Relaxed surfaces of Ag4TeO5 (C2/c)

Miller indices refer to the conventional cell with roughly a = 16.0 Å, b = 6.3 Å, c = 11.3 Å, beta = 105.1°. A slab's termination, or an adsorbate's site, needn't be the most stable one. Unless it was free, the lattice is the bulk crystal's, which may come from another functional.

A (20-1) slab (32 Ag, 40 O and 8 Te atoms), relaxed in r2SCAN with the first 33 atoms held:
80
Lattice="6.3035 0 0 3.1517 12.4343 0 0 0 28.853" pbc="T T F"
O 5.461 6.984 11.547
O 8.397 11.289 11.582
O 5.995 4.229 11.779
Ag 4.526 11.813 11.792
Te 4.495 5.323 12.221
Ag 3.194 8.792 12.237
O 3.456 3.82 12.626
O 2.991 6.445 12.632
Ag 5.742 2.262 12.758
O 3.456 0.705 12.891
O 6.143 10.514 12.885
Ag 6.345 8.167 13.28
Te 7.646 11.636 13.296
O 5.995 0.296 13.738
Ag 1.374 5.146 13.725
O 5.245 5.67 13.934
O 8.612 9.975 13.97
Ag 2.353 1.938 14.242
Ag 4.728 10.742 14.611
Ag 3.95 7.112 14.981
O 1.059 3.38 15.288
O 7.146 11.509 15.252
Ag 4.929 3.904 15.498
O 6.612 8.754 15.484
Ag 6.262 0.883 15.943
Te 8.112 9.848 15.927
O 2.848 8.345 16.332
O 3.312 10.97 16.338
Ag 6.865 6.787 16.464
O 3.312 2.605 16.59
O 2.848 5.23 16.597
Ag 3.11 0.258 16.985
Te 1.809 3.727 17.002
O 6.159 2.134 7.507
O 5.436 12.275 7.555
Ag 4.177 1.882 7.814
O 4.028 6.846 7.895
O 2.232 2.427 8.029
Ag 1.905 6.83 8.345
Ag 5.81 10.363 8.274
Te 1.036 0.954 8.36
O 9.071 12.133 8.592
Ag 2.808 4.189 9.015
O 6.371 5.857 9.139
O 6.243 8.471 9.103
Ag 3.207 10.214 9.315
Ag 5.767 3.574 9.511
Te 4.939 7.093 9.491
O 3.58 8.305 10.12
O 1.181 1.143 10.245
O 3.949 5.467 10.287
Ag 4.715 0.884 10.395
Ag 7.031 9.679 10.744
Ag 7.738 6.086 11.044
Ag 2.424 2.534 11.29
O 6.616 4.87 17.424
Ag 5.013 9.968 17.527
O 0.7 2.165 17.707
O 7.401 10.134 17.671
Ag 4.246 6.401 17.798
Ag 4.791 3.445 18.357
Ag 8.021 7.86 18.741
O 5.511 7.946 18.816
Ag 8.572 11.631 18.762
O 2.364 3.584 18.93
O 2.523 0.681 18.997
Te 1.267 1.968 19.704
O 6.316 0.589 20.108
Ag 2.831 5.337 20.057
O 6.171 3.18 20.182
O 3.809 9.851 20.171
Ag 5.758 11.416 20.242
O 3.179 7.351 20.553
Te 4.864 8.297 20.552
Ag 4.334 1.443 20.683
Ag 6.057 5.178 20.656
Ag 8.133 9.638 20.873
O 2.315 2.12 21.227
O 6.092 9.587 21.295
O 5.741 6.997 21.547

A (11-1) slab (32 Ag, 40 O and 8 Te atoms), relaxed in r2SCAN with the first 29 atoms held:
80
Lattice="8.7358 0 0 3.6801 12.2883 0 0 0 24.6829" pbc="T T F"
O 6.297 2.174 10.372
Ag 5.231 4.024 10.423
Ag 0.497 0.832 10.459
O 4.435 6.053 10.734
Ag 6.559 7.123 10.805
O 8.798 12.278 11.345
Ag 7.627 10.202 11.498
Ag 3.231 1.149 11.708
Ag 7.999 3.852 11.659
Ag 9.439 7.293 11.708
Ag 10.878 10.734 11.757
Ag 2.515 4.384 11.918
O 1.344 2.308 12.072
Ag 3.582 7.463 12.611
O 5.707 8.533 12.682
O 0.164 0.124 13.045
Ag 5.965 1.466 12.957
Ag 4.911 10.563 12.994
O 4.062 3.395 13.298
O 8.32 9.025 13.32
O 7.248 6.42 13.353
Ag 5.564 5 13.543
O 7.861 2.766 13.57
O 11.149 9.689 13.599
Te 0.716 1.746 13.797
O 10.304 7.166 13.775
O 2.605 1.18 14.249
Te 6.755 8.06 14.197
Ag 8.987 5.238 14.276
O 6.441 10.366 7.284
O 7.797 6.306 7.411
O 1.875 0.709 7.641
Ag 8.522 0.521 7.699
Ag 7.155 8.393 7.68
Ag 5.868 5.453 7.812
O 6.443 1.06 7.876
O 9.416 4.146 7.999
O 10.556 6.776 7.957
Ag 7.539 3.041 8.284
O 4.67 7.471 8.295
Ag 2.542 3.012 8.436
O 3.872 4.868 8.363
Te 6.741 11.778 8.414
Te 9.03 5.833 8.781
O 8.601 11.176 8.798
O 3.94 1.151 9.093
Te 3.326 6.529 9.222
Ag 9.895 9.374 9.344
Te 5.814 0.539 9.592
O 8.558 7.508 9.7
Ag 4.754 9.349 9.724
O 7.709 5.016 9.921
O 11.071 11.793 9.898
O 5.942 11.234 10.019
O 1.799 5.551 10.153
O 2.871 8.16 10.176
Ag 7.724 11.665 14.133
O 1.576 3.423 14.582
Te 9.871 8.833 14.665
O 6.277 9.808 14.966
Te 3.477 2.87 15.067
O 5.126 1.883 15.25
O 5.479 7.247 15.312
Ag 11.045 11.896 15.29
O 9.345 10.543 15.436
O 8.865 1.159 15.553
O 8.29 7.981 15.623
O 3.959 4.523 15.832
Ag 4.221 9.488 15.797
Ag 2.865 6.334 15.871
Ag 7.022 2.836 16.06
O 11.007 8.42 16.129
Ag 6.049 5.337 16.411
Ag 5.517 12.177 16.422
O 2.828 2.197 16.755
Ag 8.611 6.159 16.817
Ag 4.547 0.469 16.945
Ag 7.438 10.165 16.89
Ag 1.013 3.374 17.18
O 7.877 4.321 17.494

A (10-1) slab (48 Ag, 60 O and 12 Te atoms), relaxed in r2SCAN with the first 56 atoms held:
120
Lattice="6.3035 0 0 0 17.4688 0 0 0 29.9718" pbc="T T F"
O 3.312 2.579 11.371
O 6.143 11.313 11.371
Ag 4.929 0.939 11.809
Ag 4.526 9.673 11.809
Ag 3.11 4.871 12.009
Ag 0.042 13.606 12.009
O 1.059 1.324 12.221
O 2.093 10.058 12.221
O 4.21 7.411 12.475
O 5.245 16.145 12.475
Ag 6.262 3.863 12.688
Ag 3.194 12.598 12.688
Ag 1.777 7.796 12.888
Ag 1.374 16.53 12.888
O 0.161 6.156 13.326
O 2.991 14.89 13.326
Ag 2.353 2.186 13.78
Ag 0.799 10.921 13.78
O 3.995 5.207 14.08
O 5.461 13.941 14.08
Te 4.961 6.997 14.174
Te 4.495 15.732 14.174
O 6 8.531 14.445
O 3.456 17.265 14.445
O 5.995 3.459 14.933
O 3.46 12.193 14.933
Ag 5.742 1.263 14.986
Ag 1.576 5.63 14.986
O 3.46 7.801 15.039
Ag 3.713 9.997 14.986
Ag 1.576 14.364 14.986
O 5.995 16.535 15.039
O 3.456 2.729 15.527
O 6 11.464 15.527
Te 4.495 4.262 15.798
Te 4.961 12.997 15.798
O 5.461 6.053 15.892
O 3.995 14.787 15.892
Ag 2.353 0.339 16.191
Ag 0.799 9.074 16.191
O 2.991 5.104 16.646
O 0.161 13.838 16.646
Ag 1.374 3.464 17.084
Ag 1.777 12.198 17.084
Ag 3.194 7.397 17.284
Ag 6.262 16.131 17.284
O 5.245 3.849 17.496
O 4.21 12.584 17.496
O 1.059 1.202 17.751
O 2.093 9.936 17.751
Ag 0.042 6.389 17.963
Ag 3.11 15.123 17.963
Ag 4.929 1.587 18.163
Ag 4.526 10.321 18.163
O 6.143 8.681 18.601
O 3.312 17.416 18.601
Ag 4.225 4.01 7.067
O 2.25 4.824 7.126
Ag 5.23 12.744 7.067
O 0.902 13.558 7.126
O 6.153 3.438 7.866
O 3.302 12.172 7.866
Te 1.303 4.363 8.649
Te 1.849 13.098 8.649
O 2.357 2.655 8.814
O 0.795 11.39 8.814
O 0.273 5.986 8.908
O 2.879 14.72 8.908
Ag 4.512 5.744 9.137
Ag 4.943 14.478 9.137
Ag 4.799 8.636 9.197
Ag 4.656 17.37 9.197
O 0.295 0.908 9.621
Ag 4.787 2.843 9.626
O 2.857 9.643 9.621
Ag 4.668 11.578 9.626
Ag 2.296 7.491 9.664
Ag 0.856 16.225 9.664
O 2.589 5.315 9.851
O 0.563 14.049 9.851
O 2.752 0.162 10.198
O 0.4 8.897 10.198
Te 1.773 1.776 10.486
O 0.725 3.512 10.54
Te 1.378 10.51 10.486
O 2.427 12.246 10.54
Ag 6.154 6.649 11.103
Ag 3.301 15.383 11.103
Ag 3.301 4.611 18.869
Ag 6.154 13.345 18.869
O 2.427 7.748 19.432
O 0.725 16.482 19.432
Te 1.773 0.75 19.486
Te 1.378 9.484 19.486
O 2.752 2.363 19.774
O 0.4 11.097 19.774
O 0.563 5.945 20.121
O 2.589 14.679 20.121
Ag 0.856 3.769 20.308
Ag 4.668 8.417 20.346
Ag 2.296 12.503 20.308
Ag 4.787 17.151 20.346
O 0.295 1.617 20.351
O 2.857 10.352 20.351
Ag 4.656 2.624 20.775
Ag 4.943 5.516 20.835
Ag 4.799 11.358 20.775
Ag 4.512 14.251 20.835
O 2.879 5.274 21.064
O 0.273 14.009 21.064
O 0.795 8.605 21.158
O 2.357 17.339 21.158
Te 1.849 6.896 21.323
Te 1.303 15.631 21.323
O 3.302 7.822 22.106
O 6.153 16.556 22.106
O 0.902 6.436 22.845
O 2.25 15.171 22.845
Ag 5.23 7.25 22.904
Ag 4.225 15.984 22.904

A (011) slab (96 Ag, 120 O and 24 Te atoms), relaxed in r2SCAN with the first 84 atoms held:
240
Lattice="13.2877 0 0 3.6573 15.8791 0 0 0 30.3846" pbc="T T F"
O 11.512 3.075 12.129
O 13.987 4.291 12.172
O 13.255 12.277 12.706
O 15.73 13.493 12.749
O 13.524 1.498 12.887
O 7.076 2.418 12.874
O 7.105 5.588 13.03
Ag 9.324 6.985 12.962
O 12.717 9.612 12.994
Ag 7.989 0.455 13.325
Ag 10.537 9.752 13.274
O 8.421 9.504 13.418
O 15.257 10.425 13.412
Ag 4.568 1.57 13.544
Te 14.023 13.981 13.482
O 8.372 12.414 13.645
Ag 12.898 7.358 13.735
Te 7.13 10.82 13.742
Ag 10.564 13.023 13.746
O 8.706 15.127 13.734
Ag 8.579 3.88 13.812
Ag 5.315 4.486 13.816
Ag 11.959 4.486 13.816
Ag 2.052 5.093 13.819
Ag 11.021 1.614 13.896
O 5.582 9.725 13.897
Ag 3.724 11.829 13.885
Te 7.158 14.031 13.889
O 5.916 12.437 13.987
Ag 6.063 7.402 14.088
Te 13.553 10.871 14.149
O 12.319 14.427 14.219
O 5.867 15.348 14.213
Ag 2.642 8.517 14.306
Ag 3.752 15.099 14.357
O 3.526 3.384 14.602
O 14.859 15.24 14.638
Ag 1.307 1.987 14.669
O 10.394 7.474 14.744
O 3.555 6.555 14.758
O 11.846 11.359 14.882
O 14.32 12.574 14.925
O 9.932 4.682 15.459
O 12.406 5.898 15.502
O 13.858 9.782 15.64
O 7.41 10.702 15.627
O 9.393 2.017 15.747
Ag 9.658 15.269 15.715
O 7.439 13.872 15.783
Ag 7.213 2.157 16.027
Ag 8.323 8.739 16.078
O 5.097 1.909 16.172
O 11.933 2.83 16.165
Te 10.7 6.385 16.235
Ag 4.902 9.854 16.297
O 5.048 4.819 16.398
Te 3.806 3.225 16.495
Ag 7.24 5.428 16.499
O 5.382 7.532 16.487
Ag 13.231 15.642 16.489
Ag 13.688 4.234 16.638
Te 3.835 6.436 16.643
Ag 11.354 9.898 16.649
Ag 8.913 12.164 16.565
Ag 5.649 12.77 16.569
Ag 12.293 12.77 16.569
Ag 15.673 13.376 16.572
O 2.258 2.13 16.65
O 2.593 4.842 16.74
Ag 6.396 15.686 16.841
Te 10.229 3.276 16.902
O 8.996 6.832 16.972
O 2.544 7.752 16.966
Ag 12.605 0.922 17.059
Ag 13.715 7.504 17.11
O 11.535 7.645 17.391
Ag 14.928 10.271 17.423
O 3.859 11.668 17.355
O 3.888 14.838 17.511
O 10.728 15.758 17.497
O 8.522 3.764 17.635
O 10.997 4.979 17.678
O 10.265 12.966 18.212
O 12.74 14.182 18.255
O 16.189 13.822 7.096
O 4.032 11.357 7.325
O 9.789 4.938 7.447
O 2.792 1.882 7.659
O 3.394 8.568 7.738
O 11.236 8.647 7.84
O 6.071 13.077 7.875
Ag 10.295 2.973 7.974
Ag 15.079 15.409 7.953
O 8.995 11.327 8.054
Ag 7.892 4.039 8.152
Ag 11.569 5.764 8.231
Te 4.238 13.127 8.158
Te 10.475 13.354 8.183
Ag 7.87 0.634 8.301
Ag 13.853 12.467 8.288
O 12.287 14.021 8.256
O 9.702 15.144 8.327
O 10.062 0.993 8.42
Ag 9.047 6.759 8.365
O 14.883 10.601 8.412
Ag 1.634 0.429 8.534
Ag 13.415 8.934 8.471
Ag 6.976 10.833 8.524
O 11.534 11.331 8.48
Ag 7.547 14.627 8.508
Te 10.169 9.938 8.617
Ag 2.245 3.562 8.671
O 8.611 8.815 8.683
Te 3.424 10.14 8.746
Ag 4.741 4.476 8.758
Ag 2.815 6.839 8.764
Ag 5.641 7.754 8.913
O 6.454 2.674 9.083
O 13.293 6.656 9.14
Ag 4.253 1.513 9.153
O 6.56 5.787 9.221
O 5.241 9.886 9.301
O 4.296 14.631 9.329
O 3.644 12.092 9.698
O 13.001 3.948 9.911
O 2.155 5.229 10.011
O 10.247 13.151 10.085
Ag 13.035 14.488 10.181
O 12.447 1.242 10.308
O 2.906 9.511 10.483
O 10.433 9.877 10.491
Ag 10.305 1.517 10.613
Ag 10.29 4.601 10.582
O 8.155 1.216 10.71
Te 13.667 5.655 10.711
O 1.736 2.17 10.77
Ag 12.138 11.607 10.765
O 8.057 4.108 10.892
Ag 11.244 7.946 10.944
Ag 7.683 9.115 10.862
Ag 14.956 12.031 10.937
Ag 8.424 12.171 10.857
Te 6.82 2.514 10.976
O 8.388 6.83 10.993
O 5.289 1.358 11.137
Te 6.849 5.733 11.139
Ag 9.471 15.011 11.136
Ag 14.094 9.298 11.194
O 5.572 4.139 11.251
Ag 5.161 12.697 11.342
Ag 16.456 15.051 11.307
Te 13.246 2.575 11.377
O 5.52 7.053 11.445
Ag 2.428 0.218 11.49
Ag 3.395 3.53 11.542
O 11.955 6.017 11.501
Ag 3.4 6.898 11.733
O 14.484 6.973 11.839
O 6.806 11.016 11.845
Ag 4.514 9.645 11.95
O 6.88 14.12 11.983
O 13.717 15.145 12.029
O 10.535 2.111 18.356
O 4.085 3.137 18.402
Ag 6.45 7.611 18.435
O 4.158 6.24 18.539
O 9.768 10.283 18.545
Ag 7.565 10.359 18.651
Ag 7.569 13.726 18.842
Ag 4.879 1.159 18.895
O 5.444 10.203 18.94
O 12.298 11.24 18.883
Ag 5.804 4.56 19.042
Te 11.006 14.682 19.007
Ag 7.796 2.205 19.077
O 5.393 13.117 19.133
O 2.018 0.019 19.248
Ag 1.493 2.245 19.248
Ag 10.158 7.959 19.19
Te 4.115 11.523 19.246
Ag 9.296 5.226 19.447
Ag 13.008 9.311 19.44
O 2.576 10.427 19.391
Te 4.144 14.742 19.408
Ag 2.54 5.085 19.528
Ag 3.281 8.141 19.523
O 16.195 13.149 19.493
Ag 12.114 5.649 19.619
O 9.228 15.087 19.615
O 12.44 0.162 19.674
Te 10.585 11.602 19.673
Ag 13.962 12.656 19.803
Ag 13.947 15.74 19.771
O 13.819 7.379 19.893
O 8.058 7.745 19.902
O 8.148 0.136 20.077
Ag 11.217 2.769 20.204
O 14.005 4.105 20.299
O 8.809 12.027 20.373
O 11.251 13.309 20.474
O 7.321 5.164 20.687
O 6.669 2.626 21.056
O 5.724 7.371 21.084
O 10.959 10.6 21.245
O 4.405 11.47 21.164
Ag 6.711 15.744 21.232
O 4.51 14.582 21.301
Ag 5.324 9.503 21.472
Te 7.541 7.117 21.639
Ag 8.149 10.418 21.62
Ag 6.224 12.78 21.626
O 2.354 8.442 21.701
Ag 8.72 13.694 21.713
Te 14.083 7.319 21.768
Ag 5.673 0.949 21.851
Ag 3.418 2.63 21.877
O 12.718 5.925 21.905
Ag 3.988 6.423 21.861
Ag 10.837 8.322 21.913
O 10.532 0.384 21.965
O 9.369 6.656 21.973
Ag 15.205 10.497 22.02
Ag 12.725 0.743 22.084
O 1.262 2.112 22.058
O 11.965 3.236 22.128
Ag 10.399 4.79 22.097
Te 13.777 3.902 22.202
Te 6.727 4.129 22.227
Ag 12.683 11.493 22.154
Ag 3.072 13.218 22.233
O 1.969 5.929 22.331
Ag 9.173 1.848 22.431
Ag 13.957 14.284 22.411
O 4.894 4.179 22.509
O 13.016 8.609 22.545
O 7.571 8.688 22.646
O 8.172 15.375 22.726
O 14.463 12.318 22.938
O 6.932 5.9 23.06
O 8.063 3.434 23.288

A (011) slab (64 Ag, 80 O and 16 Te atoms), relaxed in r2SCAN with the first 76 atoms held:
160
Lattice="13.2877 0 0 3.6573 15.8791 0 0 0 26.3087" pbc="T T F"
O 3.56 9.093 10.849
O 10.4 10.013 10.836
Ag 12.648 14.581 10.924
O 12.383 1.328 10.956
O 10.429 13.184 10.992
Ag 10.203 1.468 11.236
Ag 11.313 8.05 11.287
O 8.087 1.22 11.38
O 1.635 2.141 11.374
Te 13.69 5.697 11.444
Ag 7.892 9.166 11.506
O 8.038 4.13 11.607
Te 6.796 2.536 11.704
Ag 10.23 4.739 11.708
O 8.373 6.843 11.696
Ag 16.222 14.953 11.698
Ag 3.391 3.545 11.847
Ag 11.903 11.475 11.774
Ag 8.639 12.082 11.778
Ag 15.283 12.082 11.778
Ag 5.375 12.688 11.781
O 5.249 1.441 11.859
O 5.583 4.154 11.949
Te 6.825 5.748 11.851
Ag 14.345 9.21 11.858
Ag 9.386 14.997 12.05
Te 13.219 2.587 12.111
O 11.986 6.143 12.181
O 5.534 7.064 12.175
Ag 2.308 0.234 12.268
Ag 3.418 6.816 12.319
O 14.526 6.956 12.6
Ag 4.63 9.582 12.631
O 6.849 10.979 12.564
O 6.878 14.15 12.72
O 13.718 15.07 12.706
O 11.512 3.075 12.844
O 13.987 4.291 12.887
O 13.255 12.277 13.421
O 15.73 13.493 13.464
O 13.524 1.498 13.602
O 7.076 2.418 13.589
O 7.105 5.588 13.745
Ag 9.324 6.985 13.677
O 12.717 9.612 13.709
Ag 7.989 0.455 14.04
Ag 10.537 9.752 13.989
O 8.421 9.504 14.134
O 15.257 10.425 14.127
Te 14.023 13.981 14.198
Ag 4.568 1.57 14.259
O 8.372 12.414 14.36
O 8.706 15.127 14.449
Ag 8.579 3.88 14.527
Ag 5.315 4.486 14.531
Ag 11.959 4.486 14.531
Ag 2.052 5.093 14.534
Ag 12.898 7.358 14.451
Te 7.13 10.82 14.457
Ag 10.564 13.023 14.461
Ag 11.021 1.614 14.611
O 5.582 9.725 14.613
Ag 3.724 11.829 14.6
Te 7.158 14.031 14.605
O 5.916 12.437 14.702
Ag 6.063 7.402 14.803
Te 13.553 10.871 14.864
O 12.319 14.427 14.934
O 5.867 15.348 14.928
Ag 2.642 8.517 15.021
Ag 3.752 15.099 15.072
O 3.526 3.384 15.317
Ag 1.307 1.987 15.385
O 14.859 15.24 15.353
O 3.555 6.555 15.473
O 10.394 7.474 15.459
O 3.555 14.628 7.749
O 3.124 11.588 7.958
O 10.269 1.103 8.062
O 11.166 8.97 8.249
Ag 10.353 3.107 8.34
O 9.703 5.107 8.312
O 2.372 8.804 8.3
O 5.695 12.79 8.389
O 5.013 9.634 8.658
Ag 14.941 15.37 8.657
Ag 6.751 10.845 8.777
O 11.306 11.726 8.778
Ag 8.276 1.215 8.9
Ag 8.932 7.045 8.929
Ag 13.334 9.083 8.862
O 8.741 11.662 8.914
Te 3.889 13.161 8.882
Ag 7.936 4.103 8.989
O 8.472 9.136 9.021
Te 10.066 10.249 9.011
Ag 11.465 5.87 9.13
Te 10.1 13.687 9.107
O 11.671 14.751 9.053
Ag 13.428 12.322 9.238
Ag 2.065 3.341 9.3
Ag 2.618 6.912 9.319
Te 3.254 10.136 9.303
Ag 1.054 0.682 9.374
Ag 4.693 4.313 9.407
Ag 5.564 7.75 9.524
Ag 6.768 14.526 9.648
O 15.384 13.544 9.653
O 8.825 15.054 9.702
Ag 4.121 1.393 9.765
O 6.473 2.678 9.762
O 6.472 5.809 9.94
O 13.283 6.72 9.885
O 14.79 10.621 10.077
O 4.017 11.729 10.305
O 4.646 14.368 10.255
O 13.012 3.994 10.636
O 2.163 5.278 10.688
O 11.792 11.29 15.621
O 14.231 12.574 15.673
O 9.938 4.839 16.003
O 9.309 2.199 16.054
O 12.452 5.947 16.231
O 13.96 9.848 16.423
O 7.483 10.758 16.369
O 7.482 13.89 16.547
Ag 9.833 15.175 16.543
O 5.129 1.514 16.607
Ag 7.186 2.042 16.661
O 11.858 3.024 16.656
Ag 8.391 8.818 16.784
Ag 9.243 0.007 16.934
Ag 9.262 12.255 16.902
Te 10.701 6.432 17.006
Ag 11.336 9.656 16.99
Ag 11.89 13.227 17.009
Ag 13.815 4.246 17.071
Te 3.855 2.881 17.202
Ag 2.489 10.698 17.179
O 2.284 1.817 17.256
Te 3.889 6.319 17.297
O 5.483 7.432 17.287
Ag 6.018 12.465 17.32
Te 10.065 3.407 17.426
O 5.214 4.906 17.395
Ag 13.908 7.485 17.446
Ag 5.023 9.523 17.38
Ag 5.678 15.352 17.409
O 2.649 4.842 17.531
Ag 7.204 5.723 17.531
Ag 12.301 1.198 17.651
O 8.941 6.934 17.65
O 8.26 3.778 17.92
O 11.583 7.764 18.009
O 4.252 11.461 17.997
Ag 3.602 13.461 17.969
O 2.788 7.597 18.06
O 3.686 15.465 18.247
O 10.831 4.98 18.351
O 10.4 1.94 18.56

A (101) slab (48 Ag, 60 O and 12 Te atoms), relaxed in r2SCAN with the first 48 atoms held:
120
Lattice="6.3035 0 0 0 22.3505 0 0 0 26.3457" pbc="T T F"
Ag 5.505 7.659 10.899
Ag 3.95 18.834 10.899
O 0.161 5.254 11.323
O 2.991 16.43 11.323
O 2.991 1.773 11.425
Ag 1.576 3.514 11.374
Ag 2.59 9.101 11.374
O 0.161 12.948 11.425
Ag 1.576 14.689 11.374
Ag 0.561 20.276 11.374
Ag 5.505 10.544 11.848
Ag 3.95 21.719 11.848
O 5.461 2.798 12.072
O 3.995 13.973 12.072
O 4.21 6.471 12.228
O 5.245 17.646 12.228
Te 4.961 4.731 12.397
Te 4.495 15.906 12.397
Ag 1.777 6.209 12.727
Ag 1.374 17.384 12.727
O 0.304 9.074 12.937
O 2.848 20.249 12.937
Ag 0.042 0.953 13.071
Ag 3.11 12.128 13.071
O 3.46 4.179 13.441
O 2.844 9.875 13.43
O 5.995 15.354 13.441
O 0.308 21.05 13.43
Ag 3.194 1.926 13.799
Ag 6.262 13.101 13.799
O 6 4.98 13.934
O 3.456 16.155 13.934
Ag 4.526 7.846 14.144
Ag 4.929 19.021 14.144
Te 1.343 9.323 14.474
Te 1.809 20.499 14.474
O 2.093 7.584 14.643
O 1.059 18.759 14.643
O 2.309 0.081 14.799
O 0.843 11.257 14.799
Ag 0.799 3.511 15.023
Ag 2.353 14.686 15.023
O 6.143 1.106 15.446
O 3.312 12.281 15.446
Ag 3.713 4.953 15.497
Ag 4.728 10.541 15.497
Ag 5.742 16.128 15.497
Ag 4.728 21.716 15.497
O 3.651 5.793 7.202
O 6.158 8.944 7.209
O 5.805 16.968 7.202
O 3.297 20.119 7.209
Ag 5.088 7.15 7.384
Ag 4.368 18.325 7.384
O 2.247 10.216 7.601
O 0.905 21.392 7.601
Ag 3.686 3.866 7.746
Ag 5.769 15.041 7.746
Ag 0.52 1.089 8.17
Ag 2.632 12.264 8.17
O 0.984 6.879 8.444
Te 1.325 8.787 8.398
O 2.168 18.054 8.444
Te 1.827 19.962 8.398
Ag 4.512 9.994 8.648
Ag 4.943 21.169 8.648
O 3.496 2.027 8.753
O 5.959 13.202 8.753
Ag 6.215 4.988 8.881
Ag 3.24 16.163 8.881
O 6.094 2.806 9.321
O 3.362 13.981 9.321
O 2.936 8.334 9.395
O 0.216 19.509 9.395
Ag 2.802 5.899 9.478
Ag 0.35 17.074 9.478
O 0.387 9.404 9.898
O 2.765 20.579 9.898
Te 4.516 2.268 10.313
Te 4.939 13.443 10.313
O 5.266 0.505 10.52
O 4.189 11.68 10.52
O 4.004 4.224 10.635
O 5.451 15.4 10.635
Ag 1.399 0.442 10.653
Ag 1.752 11.617 10.653
O 6.133 8.78 15.542
O 3.323 19.956 15.542
Ag 0.757 6.475 16.059
Ag 2.395 17.65 16.059
O 2.327 9.823 16.228
O 0.825 20.998 16.228
O 2.136 2.292 16.282
O 1.016 13.468 16.282
Te 1.347 0.592 16.583
Ag 4.863 2.558 16.592
Te 1.805 11.767 16.583
Ag 4.592 13.733 16.592
Ag 3.653 8.392 17.289
Ag 5.802 19.567 17.289
O 3.39 6.086 17.354
O 6.065 17.261 17.354
O 6.194 5.039 17.457
O 3.261 16.215 17.457
O 0.436 11.083 17.699
O 2.716 22.258 17.699
Ag 1.871 4.144 17.799
Ag 1.281 15.319 17.799
Ag 0.107 8.989 18.015
Ag 3.045 20.164 18.015
Ag 4.693 0.31 18.135
O 0.354 0.903 18.14
O 3.935 3.686 18.14
Ag 4.763 11.485 18.135
O 2.797 12.078 18.14
O 5.52 14.861 18.14
Te 4.738 5.493 18.608
O 5.186 7.427 18.586
Te 4.718 16.668 18.608
O 4.269 18.602 18.586

A (101) slab (48 Ag, 60 O and 12 Te atoms), relaxed in r2SCAN with the first 48 atoms held:
120
Lattice="6.3035 0 0 0 22.3505 0 0 0 26.3457" pbc="T T F"
Ag 5.505 7.659 10.899
Ag 3.95 18.834 10.899
O 0.161 5.254 11.323
O 2.991 16.43 11.323
O 2.991 1.773 11.425
Ag 1.576 3.514 11.374
Ag 2.59 9.101 11.374
O 0.161 12.948 11.425
Ag 1.576 14.689 11.374
Ag 0.561 20.276 11.374
Ag 5.505 10.544 11.848
Ag 3.95 21.719 11.848
O 5.461 2.798 12.072
O 3.995 13.973 12.072
O 4.21 6.471 12.228
O 5.245 17.646 12.228
Te 4.961 4.731 12.397
Te 4.495 15.906 12.397
Ag 1.777 6.209 12.727
Ag 1.374 17.384 12.727
O 0.304 9.074 12.937
O 2.848 20.249 12.937
Ag 0.042 0.953 13.071
Ag 3.11 12.128 13.071
O 3.46 4.179 13.441
O 2.844 9.875 13.43
O 5.995 15.354 13.441
O 0.308 21.05 13.43
Ag 3.194 1.926 13.799
Ag 6.262 13.101 13.799
O 6 4.98 13.934
O 3.456 16.155 13.934
Ag 4.526 7.846 14.144
Ag 4.929 19.021 14.144
Te 1.343 9.323 14.474
Te 1.809 20.499 14.474
O 2.093 7.584 14.643
O 1.059 18.759 14.643
O 2.309 0.081 14.799
O 0.843 11.257 14.799
Ag 0.799 3.511 15.023
Ag 2.353 14.686 15.023
O 6.143 1.106 15.446
O 3.312 12.281 15.446
Ag 3.713 4.953 15.497
Ag 4.728 10.541 15.497
Ag 5.742 16.128 15.497
Ag 4.728 21.716 15.497
O 3.882 5.646 6.848
O 5.573 16.821 6.848
Ag 5.186 7.12 7.15
O 6.073 9.024 7.249
Ag 4.269 18.295 7.15
O 3.382 20.199 7.249
O 2.178 10.276 7.616
O 0.974 21.451 7.616
Ag 3.792 3.822 7.664
Ag 5.663 14.998 7.664
Ag 0.58 1.159 8.185
O 1.119 6.914 8.168
Ag 2.571 12.335 8.185
O 2.032 18.089 8.168
Te 1.289 8.81 8.375
Te 1.862 19.985 8.375
Ag 4.48 10.086 8.619
Ag 4.975 21.261 8.619
O 3.486 2.058 8.753
O 5.969 13.234 8.753
Ag 6.159 5.152 8.944
Ag 3.296 16.327 8.944
Ag 3.18 6.086 9.131
Ag 6.275 17.261 9.131
O 6.087 2.857 9.324
O 3.369 14.032 9.324
O 2.919 8.393 9.383
O 0.233 19.568 9.383
O 0.364 9.321 9.924
O 2.788 20.496 9.924
Te 4.518 2.292 10.309
Te 4.937 13.468 10.309
O 5.26 0.518 10.509
O 4.196 11.694 10.509
O 3.989 4.228 10.645
O 5.466 15.403 10.645
Ag 1.39 0.45 10.668
Ag 1.761 11.625 10.668
O 6.132 8.779 15.544
O 3.324 19.954 15.544
Ag 0.785 6.47 16.065
Ag 2.367 17.645 16.065
O 2.328 9.824 16.228
O 0.824 20.999 16.228
O 2.139 2.292 16.276
O 1.013 13.468 16.276
Te 1.348 0.593 16.583
Ag 4.85 2.561 16.579
Te 1.804 11.769 16.583
Ag 4.605 13.736 16.579
O 3.424 6.086 17.334
Ag 3.65 8.393 17.293
O 6.031 17.261 17.334
Ag 5.805 19.568 17.293
O 6.217 5.047 17.465
O 3.239 16.223 17.465
O 0.425 11.082 17.683
O 2.727 22.257 17.683
Ag 1.885 4.134 17.808
Ag 1.267 15.309 17.808
Ag 0.094 8.994 18.01
Ag 3.058 20.17 18.01
Ag 4.698 0.319 18.141
O 0.363 0.905 18.142
Ag 4.757 11.494 18.141
O 2.788 12.08 18.142
O 3.955 3.683 18.159
O 5.5 14.858 18.159
Te 4.752 5.493 18.607
O 5.192 7.432 18.604
Te 4.703 16.668 18.607
O 4.263 18.608 18.604
